Relaxed structures: Pmn21 Cu2MgSiS4(010) on Fm-3m MgO(100)

2 cells of Cu2MgSiS4(010) on 10 of MgO(100), with [001] along [011]; the film is strained by −1.5% and −3.8% in the plane and +2.7% along its normal. The learned potential PET-MAD placed the film on the substrate, for up to three pairs of terminations. DFT then relaxed up to 6 Å on each side of the interface, with the rest of the substrate held and the rest of the film rigid, and the same atoms of each slab alone.

The interface (24 Cu, 102 Mg, 90 O, 48 S and 12 Si atoms), relaxed in r2SCAN+rVV10:
276
Lattice="5.9181 0 0 0 14.7953 0 0 0 50.4" pbc="T T F"
Mg 2.956 0 6.545
Mg 5.915 0 6.545
O 1.477 1.479 6.529
O 4.436 1.479 6.529
Mg 2.956 2.959 6.545
Mg 5.915 2.959 6.545
O 1.477 4.438 6.529
O 4.436 4.438 6.529
Mg 2.956 5.918 6.545
Mg 5.915 5.918 6.545
O 1.477 7.398 6.529
O 4.436 7.398 6.529
Mg 2.956 8.877 6.545
Mg 5.915 8.877 6.545
O 1.477 10.357 6.529
O 4.436 10.357 6.529
Mg 2.956 11.836 6.545
Mg 5.915 11.836 6.545
O 1.477 13.316 6.529
O 4.436 13.316 6.529
Mg 1.477 1.479 8.633
Mg 4.436 1.479 8.633
Mg 1.477 4.438 8.633
Mg 4.436 4.438 8.633
Mg 1.477 7.398 8.633
Mg 4.436 7.398 8.633
Mg 1.477 10.357 8.633
Mg 4.436 10.357 8.633
Mg 1.477 13.316 8.633
Mg 4.436 13.316 8.633
O 2.956 -0.001 8.652
O 5.915 -0.001 8.652
O 2.956 2.958 8.652
O 5.915 2.958 8.652
O 2.956 5.918 8.652
O 5.915 5.918 8.652
O 2.956 8.877 8.652
O 5.915 8.877 8.652
O 2.956 11.836 8.652
O 5.915 11.836 8.652
Mg 2.957 0 10.728
Mg 5.916 0 10.728
O 1.478 1.479 10.745
O 4.437 1.479 10.745
Mg 2.957 2.959 10.728
Mg 5.916 2.959 10.728
O 1.478 4.438 10.745
O 4.437 4.438 10.745
Mg 2.957 5.918 10.728
Mg 5.916 5.918 10.728
O 1.478 7.397 10.745
O 4.437 7.397 10.745
Mg 2.957 8.877 10.728
Mg 5.916 8.877 10.728
O 1.478 10.356 10.745
O 4.437 10.356 10.745
Mg 2.957 11.836 10.728
Mg 5.916 11.836 10.728
O 1.478 13.315 10.745
O 4.437 13.315 10.745
O 0 0 12.828
O 2.959 0 12.828
Mg 1.48 1.479 12.828
Mg 4.439 1.479 12.828
O 0 2.959 12.828
O 2.959 2.959 12.828
Mg 1.48 4.439 12.828
Mg 4.439 4.439 12.828
O 0 5.918 12.828
O 2.959 5.918 12.828
Mg 1.48 7.398 12.828
Mg 4.439 7.398 12.828
O 0 8.877 12.828
O 2.959 8.877 12.828
Mg 1.48 10.357 12.828
Mg 4.439 10.357 12.828
O 0 11.836 12.828
O 2.959 11.836 12.828
Mg 1.48 13.316 12.828
Mg 4.439 13.316 12.828
Mg 0 0 14.92
Mg 2.959 0 14.92
O 1.48 1.479 14.92
O 4.439 1.479 14.92
Mg 0 2.959 14.92
Mg 2.959 2.959 14.92
O 1.48 4.439 14.92
O 4.439 4.439 14.92
Mg 0 5.918 14.92
Mg 2.959 5.918 14.92
O 1.48 7.398 14.92
O 4.439 7.398 14.92
Mg 0 8.877 14.92
Mg 2.959 8.877 14.92
O 1.48 10.357 14.92
O 4.439 10.357 14.92
Mg 0 11.836 14.92
Mg 2.959 11.836 14.92
O 1.48 13.316 14.92
O 4.439 13.316 14.92
O 0 0 17.013
O 2.959 0 17.013
Mg 1.48 1.479 17.013
Mg 4.439 1.479 17.013
O 0 2.959 17.013
O 2.959 2.959 17.013
Mg 1.48 4.439 17.013
Mg 4.439 4.439 17.013
O 0 5.918 17.013
O 2.959 5.918 17.013
Mg 1.48 7.398 17.013
Mg 4.439 7.398 17.013
O 0 8.877 17.013
O 2.959 8.877 17.013
Mg 1.48 10.357 17.013
Mg 4.439 10.357 17.013
O 0 11.836 17.013
O 2.959 11.836 17.013
Mg 1.48 13.316 17.013
Mg 4.439 13.316 17.013
O 1.482 1.478 19.106
O 4.44 1.478 19.106
Mg 0.002 2.959 19.106
Mg 2.961 2.959 19.106
O 1.482 4.44 19.106
O 4.44 4.441 19.106
Mg 0.001 5.922 19.11
Mg 2.961 5.921 19.111
O 1.482 7.4 19.115
O 4.439 7.4 19.114
Mg 0.001 8.879 19.118
Mg 2.961 8.879 19.118
O 1.482 10.357 19.117
O 4.439 10.357 19.117
Mg 0.001 11.834 19.118
Mg 2.961 11.835 19.117
O 1.482 13.313 19.114
O 4.439 13.313 19.114
Mg 0.002 14.792 19.11
Mg 2.961 14.793 19.111
O 0.003 0.001 21.199
O 2.964 0.003 21.21
Mg 1.482 1.476 21.203
Mg 4.443 1.477 21.203
O 0.002 2.959 21.188
O 2.964 2.959 21.195
Mg 1.482 4.442 21.203
Mg 4.443 4.442 21.203
O 0.003 5.917 21.2
O 2.964 5.915 21.211
Mg 1.486 7.397 21.222
Mg 4.439 7.397 21.223
O 0.002 8.881 21.216
O 2.962 8.879 21.226
Mg 1.486 10.357 21.23
Mg 4.437 10.357 21.231
O 0.002 11.833 21.216
O 2.962 11.835 21.225
Mg 1.486 13.317 21.222
Mg 4.439 13.316 21.222
Mg 0.006 0.002 23.283
Mg 2.963 0.009 23.318
O 1.475 1.492 23.308
O 4.454 1.494 23.323
Mg 0.008 2.959 23.258
Mg 2.96 2.959 23.259
O 1.475 4.426 23.309
O 4.454 4.424 23.325
Mg 0.006 5.916 23.284
Mg 2.963 5.91 23.319
O 1.476 7.384 23.33
O 4.452 7.385 23.328
Mg 0.006 8.87 23.295
Mg 2.96 8.864 23.338
Mg 0.006 11.843 23.295
Mg 2.96 11.85 23.338
O 1.476 13.33 23.329
O 4.452 13.328 23.328
O 1.478 10.357 23.358
O 4.447 10.357 23.375
S 3.023 0.944 26.127
S 3.022 4.999 26.126
S 3.01 8.435 26.187
S 3.009 12.304 26.189
Cu 5.096 1.181 26.782
Cu 5.096 4.763 26.782
Cu 5.085 8.557 26.859
Cu 5.085 12.183 26.86
S 0.256 6.667 27.086
S 0.256 14.073 27.086
Si 2.391 6.694 27.22
Si 2.391 14.046 27.222
Mg 2.563 2.972 27.387
Mg 2.519 10.369 27.513
S 0.116 2.972 27.66
S 0.086 10.37 27.709
S 2.99 6.673 29.292
S 2.989 14.068 29.293
Mg 5.429 6.669 29.429
Mg 5.428 14.07 29.43
S 3.231 2.973 29.718
Si 5.347 2.972 29.705
Si 5.34 10.37 29.747
S 3.229 10.37 29.813
Cu 2.362 1.054 30.571
Cu 2.363 4.891 30.571
Cu 2.354 8.427 30.582
Cu 2.354 12.312 30.582
S 0.123 1.252 30.739
S 0.124 4.692 30.739
S 0.122 8.639 30.753
S 0.122 12.101 30.754
S 3.075 0.977 32.766
S 3.077 4.969 32.765
S 3.075 8.374 32.766
S 3.077 12.367 32.765
Cu 5.307 1.2 32.918
Cu 5.312 4.743 32.92
Cu 5.307 8.598 32.918
Cu 5.312 12.141 32.92
S 0.269 6.671 33.761
Si 2.385 6.671 33.836
S 0.269 14.069 33.761
Si 2.385 14.069 33.836
Mg 2.47 2.973 34.012
Mg 2.47 10.371 34.012
S 0.053 2.971 34.18
S 0.053 10.369 34.18
S 3.013 6.67 35.881
S 3.013 14.068 35.881
Mg 5.43 6.67 36.049
Mg 5.43 14.068 36.049
Si 5.344 2.972 36.225
Si 5.344 10.37 36.225
S 3.228 2.972 36.298
S 3.228 10.37 36.298
Cu 2.352 1.045 37.143
Cu 2.349 4.898 37.142
Cu 2.352 8.443 37.143
Cu 2.349 12.295 37.142
S 0.117 1.271 37.295
S 0.117 4.673 37.297
S 0.117 8.668 37.295
S 0.117 12.07 37.297
S 3.1 0.998 39.296
S 3.101 4.951 39.294
S 3.1 8.396 39.296
S 3.101 12.348 39.294
Cu 5.338 1.233 39.503
Cu 5.338 4.714 39.501
Cu 5.338 8.631 39.503
Cu 5.338 12.111 39.501
S 0.281 6.672 40.282
Si 2.396 6.672 40.318
S 0.281 14.069 40.282
Si 2.396 14.07 40.318
Mg 2.509 2.974 40.604
Mg 2.509 10.372 40.604
S 0.072 2.975 40.792
S 0.072 10.373 40.792
S 3.083 6.669 42.345
S 3.083 14.066 42.345
Mg 5.544 6.669 42.628
Mg 5.544 14.067 42.628
S 3.235 2.97 42.942
Si 5.372 2.971 42.878
S 3.235 10.368 42.942
Si 5.372 10.368 42.878
Cu 2.087 1.07 43.132
Cu 2.089 4.868 43.136
Cu 2.087 8.468 43.132
Cu 2.089 12.266 43.136
S 0.071 1.26 43.966
S 0.071 4.681 43.966
S 0.071 8.657 43.966
S 0.071 12.079 43.966

The strained slab of Pmn21 Cu2MgSiS4(010) alone (24 Cu, 12 Mg, 48 S and 12 Si atoms), relaxed in r2SCAN+rVV10:
96
Lattice="5.9181 0 0 0 14.7953 0 0 0 32" pbc="T T F"
S 3.058 0.994 7.065
S 3.058 4.951 7.065
S 3.059 8.392 7.064
S 3.06 12.348 7.064
Cu 5.094 1.161 7.867
Cu 5.094 4.784 7.867
Cu 5.095 8.558 7.866
Cu 5.096 12.182 7.867
S 0.305 6.671 8.091
Si 2.451 6.672 8.148
S 0.305 14.069 8.091
Si 2.451 14.068 8.148
Mg 2.602 2.973 8.395
Mg 2.603 10.37 8.395
S 0.146 2.972 8.671
S 0.147 10.37 8.671
S 3.047 6.673 10.232
S 3.047 14.071 10.232
Mg 5.484 6.673 10.428
Mg 5.484 14.071 10.428
S 3.27 2.974 10.731
Si 5.386 2.974 10.709
S 3.271 10.372 10.731
Si 5.386 10.372 10.709
Cu 2.406 1.031 11.535
Cu 2.406 4.918 11.535
Cu 2.406 8.429 11.535
Cu 2.406 12.316 11.535
S 0.17 1.252 11.73
S 0.171 4.697 11.73
S 0.171 8.649 11.73
S 0.17 12.094 11.73
S 3.106 0.978 13.736
S 3.108 4.971 13.735
S 3.106 8.376 13.736
S 3.108 12.368 13.735
Cu 5.338 1.202 13.888
Cu 5.343 4.745 13.89
Cu 5.338 8.599 13.888
Cu 5.343 12.143 13.89
S 0.301 6.673 14.731
S 0.301 14.071 14.731
Si 2.416 6.673 14.805
Si 2.416 14.07 14.805
Mg 2.502 2.975 14.981
Mg 2.502 10.373 14.981
S 0.085 2.973 15.15
S 0.085 10.371 15.15
S 3.044 6.672 16.85
S 3.044 14.07 16.85
Mg 5.462 6.672 17.018
Mg 5.462 14.069 17.018
Si 5.375 2.974 17.194
Si 5.375 10.371 17.194
S 3.26 2.974 17.267
S 3.26 10.371 17.267
Cu 2.383 1.047 18.112
Cu 2.381 4.899 18.111
Cu 2.383 8.445 18.112
Cu 2.381 12.297 18.111
S 0.148 1.272 18.264
S 0.148 4.675 18.266
S 0.148 8.67 18.264
S 0.148 12.072 18.266
S 3.132 1 20.265
S 3.132 4.952 20.263
S 3.132 8.398 20.265
S 3.132 12.35 20.263
Cu 5.369 1.235 20.472
Cu 5.369 4.715 20.471
Cu 5.369 8.633 20.472
Cu 5.369 12.113 20.471
S 0.313 6.673 21.252
Si 2.428 6.674 21.287
S 0.313 14.071 21.252
Si 2.428 14.072 21.287
Mg 2.54 2.976 21.573
Mg 2.54 10.374 21.573
S 0.104 2.977 21.762
S 0.104 10.375 21.762
S 3.115 6.67 23.315
S 3.115 14.068 23.315
Mg 5.575 6.671 23.598
Mg 5.575 14.069 23.598
Si 5.404 2.972 23.847
Si 5.404 10.37 23.847
S 3.266 2.972 23.911
S 3.266 10.369 23.911
Cu 2.119 1.072 24.101
Cu 2.12 4.87 24.106
Cu 2.119 8.469 24.101
Cu 2.12 12.268 24.106
S 0.102 1.261 24.935
S 0.102 4.683 24.936
S 0.102 8.659 24.935
S 0.102 12.081 24.936
